Relaxed structures from a DFT study of SiH2 adsorbed on Si-terminated TaSi2(10-12)

They can include metastable forms and reference structures, such as a clean host or a free molecule. Learned potentials proposed many of the starting structures, and made any amorphous part.

A slab (H2Si61Ta27), relaxed in rev-vdW-DF2 with the first 45 atoms held:
90
Lattice="14.3049 0 0 -4.6427 10.6756 0 0 0 22.5" pbc="T T F"
Si 10.787 1.638 6
Si 6.519 2.264 6.038
Si -0.298 5.197 6
Si 9.74 5.822 6.038
Si 2.923 8.755 6
Si -1.344 9.381 6.038
Si 13.721 0.529 6.488
Si 2.636 4.087 6.488
Si 5.857 7.646 6.488
Ta 8.317 0.564 6.88
Si 4.068 1.101 6.86
Ta 11.538 4.123 6.88
Si 7.289 4.66 6.86
Ta 0.454 7.681 6.88
Si 10.509 8.218 6.86
Ta 0.257 3.004 7.31
Ta 3.478 6.563 7.31
Ta 6.698 10.121 7.31
Ta 1.67 0.107 7.74
Ta 4.891 3.665 7.74
Ta 8.112 7.224 7.74
Si 9.069 3.049 7.759
Si -2.015 6.607 7.759
Si 1.205 10.166 7.759
Si 12.182 1.921 8.132
Si 1.098 5.48 8.132
Si 4.319 9.038 8.132
Si 6.761 2.045 8.581
Si 2.493 2.671 8.62
Si 9.981 5.604 8.581
Si 5.714 6.229 8.62
Si -1.103 9.162 8.581
Si 8.935 9.788 8.62
Si 9.695 0.936 9.069
Si -1.389 4.494 9.069
Si 1.831 8.053 9.069
Si 0.042 1.508 9.442
Si 3.263 5.067 9.442
Si 6.483 8.625 9.442
Ta 4.291 0.971 9.461
Ta 7.512 4.53 9.461
Ta 10.733 8.088 9.461
Ta 10.536 3.411 9.891
Ta -0.548 6.97 9.891
Ta 2.672 10.528 9.891
Ta 11.949 0.515 10.297
Si 5.052 3.443 10.309
Ta 0.862 4.074 10.301
Si 8.267 7.001 10.309
Ta 4.088 7.629 10.305
Si -2.819 10.557 10.308
Si 8.177 2.335 10.688
Si 11.389 5.887 10.694
Si 0.306 9.437 10.736
Si 2.708 2.467 11.223
Si 12.779 3.072 11.165
Si 1.699 6.638 11.165
Si 9.139 9.578 11.244
Si 4.92 10.19 11.157
Si 5.927 6.019 11.255
Si 5.635 1.36 11.738
Si 8.86 4.925 11.718
Si -2.212 8.483 11.692
Ta 0.288 1.404 12.016
Ta 3.515 4.972 12.027
Ta 6.733 8.524 12.023
Si 10.412 1.919 12.196
Si -0.656 5.446 12.185
Si 2.539 9.034 12.182
Ta 3.29 0.254 12.441
Ta 6.541 3.79 12.393
Ta 9.761 7.357 12.391
Ta 7.946 0.932 12.813
Ta 11.127 4.444 12.826
Si 12.217 0.254 12.941
Si 1.148 3.781 12.946
Si 4.357 7.402 12.95
Ta 0.043 8.001 12.904
Si 4.114 2.709 13.233
Si 7.349 6.229 13.253
Si -3.721 9.796 13.252
Si -2.263 6.769 13.516
Si 12.748 2.621 13.57
Si 8.868 3.31 13.609
Si 1.696 6.17 13.556
Si 4.942 9.791 13.56
Si 1.173 10.477 13.683
H -0.499 8.268 14.733
Si -0.826 9.869 14.696
H -0.939 9.984 16.181

A slab (H2Si61Ta27), relaxed in rev-vdW-DF2 with the first 45 atoms held:
90
Lattice="14.3049 0 0 -4.6427 10.6756 0 0 0 22.5" pbc="T T F"
Si 10.787 1.638 6
Si 6.519 2.264 6.038
Si -0.298 5.197 6
Si 9.74 5.822 6.038
Si 2.923 8.755 6
Si -1.344 9.381 6.038
Si 13.721 0.529 6.488
Si 2.636 4.087 6.488
Si 5.857 7.646 6.488
Ta 8.317 0.564 6.88
Si 4.068 1.101 6.86
Ta 11.538 4.123 6.88
Si 7.289 4.66 6.86
Ta 0.454 7.681 6.88
Si 10.509 8.218 6.86
Ta 0.257 3.004 7.31
Ta 3.478 6.563 7.31
Ta 6.698 10.121 7.31
Ta 1.67 0.107 7.74
Ta 4.891 3.665 7.74
Ta 8.112 7.224 7.74
Si 9.069 3.049 7.759
Si -2.015 6.607 7.759
Si 1.205 10.166 7.759
Si 12.182 1.921 8.132
Si 1.098 5.48 8.132
Si 4.319 9.038 8.132
Si 6.761 2.045 8.581
Si 2.493 2.671 8.62
Si 9.981 5.604 8.581
Si 5.714 6.229 8.62
Si -1.103 9.162 8.581
Si 8.935 9.788 8.62
Si 9.695 0.936 9.069
Si -1.389 4.494 9.069
Si 1.831 8.053 9.069
Si 0.042 1.508 9.442
Si 3.263 5.067 9.442
Si 6.483 8.625 9.442
Ta 4.291 0.971 9.461
Ta 7.512 4.53 9.461
Ta 10.733 8.088 9.461
Ta 10.536 3.411 9.891
Ta -0.548 6.97 9.891
Ta 2.672 10.528 9.891
Ta 11.944 0.515 10.298
Si 5.054 3.451 10.307
Ta 0.873 4.07 10.306
Si 8.268 7 10.308
Ta 4.085 7.619 10.288
Si -2.819 10.56 10.312
Si 8.176 2.323 10.69
Si 11.4 5.886 10.693
Si 0.31 9.431 10.691
Si 12.776 3.088 11.172
Si 1.683 6.638 11.167
Si 9.133 9.562 11.219
Si 4.921 10.196 11.17
Si 2.699 2.447 11.316
Si 5.93 6.021 11.251
Si 8.882 4.926 11.709
Si -2.223 8.475 11.721
Si 5.62 1.356 11.759
Ta 0.272 1.406 12.017
Ta 3.502 5 12.005
Ta 6.732 8.521 12.027
Si 10.408 1.916 12.197
Si -0.698 5.469 12.201
Si 2.576 9.014 12.173
Ta 3.293 0.192 12.439
Ta 6.574 3.794 12.362
Ta 9.769 7.341 12.379
Ta 7.921 0.909 12.824
Ta 11.134 4.473 12.834
Ta 0.056 8.028 12.826
Si 12.213 0.256 12.943
Si 4.361 7.37 12.931
Si 1.102 3.826 12.955
Si 7.376 6.22 13.243
Si -3.817 9.777 13.237
Si 4.245 2.88 13.291
Si 12.727 2.616 13.574
Si 8.878 3.298 13.604
Si 1.682 6.206 13.577
Si -2.2 6.869 13.625
Si 4.894 9.751 13.568
Si 1.021 10.376 13.677
H 2.783 0.419 14.323
Si 4.161 1.151 14.798
H 3.825 1.144 16.253

A slab (H2Si61Ta27), relaxed in rev-vdW-DF2 with the first 45 atoms held:
90
Lattice="14.3049 0 0 -4.6427 10.6756 0 0 0 22.5" pbc="T T F"
Si 10.787 1.638 6
Si 6.519 2.264 6.038
Si -0.298 5.197 6
Si 9.74 5.822 6.038
Si 2.923 8.755 6
Si -1.344 9.381 6.038
Si 13.721 0.529 6.488
Si 2.636 4.087 6.488
Si 5.857 7.646 6.488
Ta 8.317 0.564 6.88
Si 4.068 1.101 6.86
Ta 11.538 4.123 6.88
Si 7.289 4.66 6.86
Ta 0.454 7.681 6.88
Si 10.509 8.218 6.86
Ta 0.257 3.004 7.31
Ta 3.478 6.563 7.31
Ta 6.698 10.121 7.31
Ta 1.67 0.107 7.74
Ta 4.891 3.665 7.74
Ta 8.112 7.224 7.74
Si 9.069 3.049 7.759
Si -2.015 6.607 7.759
Si 1.205 10.166 7.759
Si 12.182 1.921 8.132
Si 1.098 5.48 8.132
Si 4.319 9.038 8.132
Si 6.761 2.045 8.581
Si 2.493 2.671 8.62
Si 9.981 5.604 8.581
Si 5.714 6.229 8.62
Si -1.103 9.162 8.581
Si 8.935 9.788 8.62
Si 9.695 0.936 9.069
Si -1.389 4.494 9.069
Si 1.831 8.053 9.069
Si 0.042 1.508 9.442
Si 3.263 5.067 9.442
Si 6.483 8.625 9.442
Ta 4.291 0.971 9.461
Ta 7.512 4.53 9.461
Ta 10.733 8.088 9.461
Ta 10.536 3.411 9.891
Ta -0.548 6.97 9.891
Ta 2.672 10.528 9.891
Ta 11.951 0.511 10.304
Si 5.042 3.436 10.311
Ta 0.869 4.069 10.3
Si 8.282 7.009 10.323
Ta 4.08 7.634 10.294
Si -2.817 10.559 10.308
Si 8.17 2.33 10.7
Si 11.387 5.886 10.718
Si 0.312 9.454 10.691
Si 12.797 3.062 11.15
Si 5.909 6.002 11.192
Si 1.696 6.626 11.154
Si 9.147 9.556 11.237
Si 4.911 10.194 11.172
Si 2.704 2.46 11.261
Si 5.639 1.362 11.721
Si 8.858 4.936 11.707
Si -2.23 8.482 11.733
Ta 0.296 1.401 12.023
Ta 3.507 4.963 12.022
Ta 6.709 8.52 12.021
Si 10.419 1.89 12.199
Si -0.703 5.475 12.184
Si 2.54 9.041 12.197
Ta 3.314 0.23 12.392
Ta 6.532 3.796 12.393
Ta 9.752 7.35 12.491
Ta 7.905 0.894 12.836
Ta 11.133 4.425 12.835
Ta 0.074 8.042 12.815
Si 1.116 3.845 12.942
Si 4.342 7.371 12.934
Si 12.226 0.215 12.955
Si 7.201 6.246 13.229
Si -3.763 9.827 13.244
Si 4.138 2.668 13.251
Si 8.84 3.263 13.545
Si 12.745 2.573 13.551
Si 1.724 6.236 13.556
Si 4.865 9.732 13.578
Si 0.999 10.428 13.615
Si -2.083 6.927 13.684
H 9.266 6.98 14.337
Si 10.413 5.892 14.747
H 10.244 6.107 16.217

A slab (H2Si61Ta27), relaxed in rev-vdW-DF2 with the first 45 atoms held:
90
Lattice="14.3049 0 0 -4.6427 10.6756 0 0 0 22.5" pbc="T T F"
Si 10.787 1.638 6
Si 6.519 2.264 6.038
Si -0.298 5.197 6
Si 9.74 5.822 6.038
Si 2.923 8.755 6
Si -1.344 9.381 6.038
Si 13.721 0.529 6.488
Si 2.636 4.087 6.488
Si 5.857 7.646 6.488
Ta 8.317 0.564 6.88
Si 4.068 1.101 6.86
Ta 11.538 4.123 6.88
Si 7.289 4.66 6.86
Ta 0.454 7.681 6.88
Si 10.509 8.218 6.86
Ta 0.257 3.004 7.31
Ta 3.478 6.563 7.31
Ta 6.698 10.121 7.31
Ta 1.67 0.107 7.74
Ta 4.891 3.665 7.74
Ta 8.112 7.224 7.74
Si 9.069 3.049 7.759
Si -2.015 6.607 7.759
Si 1.205 10.166 7.759
Si 12.182 1.921 8.132
Si 1.098 5.48 8.132
Si 4.319 9.038 8.132
Si 6.761 2.045 8.581
Si 2.493 2.671 8.62
Si 9.981 5.604 8.581
Si 5.714 6.229 8.62
Si -1.103 9.162 8.581
Si 8.935 9.788 8.62
Si 9.695 0.936 9.069
Si -1.389 4.494 9.069
Si 1.831 8.053 9.069
Si 0.042 1.508 9.442
Si 3.263 5.067 9.442
Si 6.483 8.625 9.442
Ta 4.291 0.971 9.461
Ta 7.512 4.53 9.461
Ta 10.733 8.088 9.461
Ta 10.536 3.411 9.891
Ta -0.548 6.97 9.891
Ta 2.672 10.528 9.891
Ta 11.958 0.508 10.304
Si 5.047 3.447 10.312
Ta 0.864 4.071 10.297
Si 8.264 7.006 10.322
Ta 4.084 7.633 10.304
Si -2.812 10.568 10.313
Si 8.178 2.325 10.695
Si 11.406 5.887 10.694
Si 0.309 9.438 10.699
Si 12.767 3.085 11.168
Si 5.92 6.014 11.245
Si 1.692 6.643 11.173
Si 4.907 10.207 11.175
Si 2.706 2.462 11.255
Si 9.16 9.563 11.316
Si 5.651 1.37 11.714
Si 8.864 4.914 11.711
Si -2.264 8.49 11.79
Ta 0.282 1.437 12.009
Ta 3.508 4.972 12.024
Ta 6.713 8.534 12.016
Si 10.395 1.917 12.2
Si -0.665 5.475 12.18
Si 2.539 9.042 12.206
Ta 3.338 0.235 12.387
Ta 6.548 3.792 12.391
Ta 9.767 7.297 12.44
Ta 7.911 0.922 12.84
Ta 11.135 4.465 12.832
Ta 0.039 8.032 12.848
Si 12.201 0.267 12.949
Si 1.133 3.826 12.94
Si 4.35 7.385 12.948
Si 4.142 2.668 13.248
Si 7.346 6.235 13.248
Si -3.684 9.959 13.327
Si 12.765 2.64 13.576
Si 8.876 3.312 13.621
Si 1.68 6.207 13.576
Si -2.178 6.792 13.621
Si 4.888 9.758 13.579
Si 1.01 10.433 13.61
Si 9.74 8.391 14.855
H 8.494 8.933 15.492
H -3.551 8.2 15.945

A slab (H2Si61Ta27), relaxed in rev-vdW-DF2 with the first 45 atoms held:
90
Lattice="14.3049 0 0 -4.6427 10.6756 0 0 0 22.5" pbc="T T F"
Si 10.787 1.638 6
Si 6.519 2.264 6.038
Si -0.298 5.197 6
Si 9.74 5.822 6.038
Si 2.923 8.755 6
Si -1.344 9.381 6.038
Si 13.721 0.529 6.488
Si 2.636 4.087 6.488
Si 5.857 7.646 6.488
Ta 8.317 0.564 6.88
Si 4.068 1.101 6.86
Ta 11.538 4.123 6.88
Si 7.289 4.66 6.86
Ta 0.454 7.681 6.88
Si 10.509 8.218 6.86
Ta 0.257 3.004 7.31
Ta 3.478 6.563 7.31
Ta 6.698 10.121 7.31
Ta 1.67 0.107 7.74
Ta 4.891 3.665 7.74
Ta 8.112 7.224 7.74
Si 9.069 3.049 7.759
Si -2.015 6.607 7.759
Si 1.205 10.166 7.759
Si 12.182 1.921 8.132
Si 1.098 5.48 8.132
Si 4.319 9.038 8.132
Si 6.761 2.045 8.581
Si 2.493 2.671 8.62
Si 9.981 5.604 8.581
Si 5.714 6.229 8.62
Si -1.103 9.162 8.581
Si 8.935 9.788 8.62
Si 9.695 0.936 9.069
Si -1.389 4.494 9.069
Si 1.831 8.053 9.069
Si 0.042 1.508 9.442
Si 3.263 5.067 9.442
Si 6.483 8.625 9.442
Ta 4.291 0.971 9.461
Ta 7.512 4.53 9.461
Ta 10.733 8.088 9.461
Ta 10.536 3.411 9.891
Ta -0.548 6.97 9.891
Ta 2.672 10.528 9.891
Ta 11.959 0.51 10.337
Si 5.043 3.44 10.311
Ta 0.864 4.066 10.297
Si 8.265 7.006 10.326
Ta 4.071 7.626 10.288
Si -2.805 10.567 10.313
Si 8.182 2.326 10.7
Si 11.4 5.883 10.699
Si 0.309 9.442 10.698
Si 12.762 3.087 11.181
Si 5.912 6.004 11.215
Si 1.688 6.631 11.165
Si 9.211 9.581 11.175
Si 4.92 10.198 11.178
Si 2.713 2.461 11.264
Si 5.648 1.356 11.712
Si 8.861 4.919 11.736
Si -2.236 8.461 11.757
Ta 0.292 1.445 11.999
Ta 3.505 4.966 12.022
Ta 6.745 8.517 12.074
Si 10.389 1.918 12.209
Si -0.68 5.484 12.196
Si 2.537 9.037 12.191
Ta 3.324 0.226 12.402
Ta 6.531 3.776 12.386
Ta 9.74 7.345 12.436
Ta 7.912 0.9 12.839
Ta 11.136 4.462 12.834
Ta 0.041 8.028 12.838
Si 1.115 3.839 12.939
Si 4.347 7.373 12.922
Si 12.261 0.356 12.981
Si 4.155 2.659 13.253
Si 7.243 6.185 13.254
Si -3.764 9.895 13.258
Si 12.785 2.672 13.609
Si 8.873 3.288 13.618
Si 1.68 6.207 13.566
Si -2.196 6.828 13.629
Si 4.879 9.734 13.59
Si 1.006 10.42 13.61
Si 8.451 8.865 14.096
H 9.248 7.302 14.273
H 8.143 8.902 15.558
